Relaxed surfaces of N3Zr14C10O2 (P-3m1)

Miller indices refer to the conventional cell with roughly a = 3.3 Å, c = 38.5 Å. A slab's termination, or an adsorbate's site, needn't be the most stable one. Unless it was free, the lattice is the bulk crystal's, which may come from another functional.

A (0001) slab (10 C, 3 N, 2 O and 14 Zr atoms), relaxed in r2SCAN:
29
Lattice="3.3225 0 0 -1.6613 2.8774 0 0 0 51.9214" pbc="T T F"
O 0 1.918 7.455
Zr 1.661 0.959 8.357
C 0 0 9.756
Zr 0 1.918 11.121
C 1.661 0.959 12.485
Zr 0 0 13.842
C 0 1.918 15.224
Zr 1.661 0.959 16.547
C 0 0 17.973
Zr 0 1.918 19.249
N 1.661 0.959 20.611
Zr 0 0 21.971
C 0 1.918 23.288
Zr 1.661 0.959 24.608
N 0 0 25.961
Zr 0 1.918 27.313
C 1.661 0.959 28.633
Zr 0 0 29.95
N 0 1.918 31.311
Zr 1.661 0.959 32.673
C 0 0 33.948
Zr 0 1.918 35.374
C 1.661 0.959 36.697
Zr 0 0 38.08
C 0 1.918 39.436
Zr 1.661 0.959 40.801
C 0 0 42.166
Zr 0 1.918 43.565
O 1.661 0.959 44.466
